Relaxed structures from a DFT study of the gas-phase ligand exchange RhCl(CO)2 + SiH3N(CH3)2 → Rh(N(CH3)2)(CO)2 + SiH3Cl

They can include metastable forms and fragments. Learned potentials proposed many of the starting structures.

The reactants' complex (4 C, 1 Cl, 9 H, 1 N, 2 O, 1 Rh and 1 Si atoms, singlet), relaxed in ωB97X-D3(BJ):
19
pbc="F F F"
Rh -0.705 -0.312 -1.415
C -1.167 1.464 -1.692
O -1.462 2.55 -1.887
C -1.415 -0.797 -3.072
O -1.836 -1.13 -4.073
Cl -0.142 -2.556 -1.113
C 0.357 1.476 0.855
H 0.807 1.602 1.853
H 1.018 1.944 0.112
H -0.614 1.992 0.841
N 0.169 0.042 0.536
C -0.706 -0.574 1.562
H -1.681 -0.063 1.567
H -0.859 -1.633 1.323
H -0.252 -0.481 2.565
Si 1.783 -0.774 0.479
H 2.622 0.059 1.391
H 2.352 -0.678 -0.879
H 1.731 -2.13 1.047
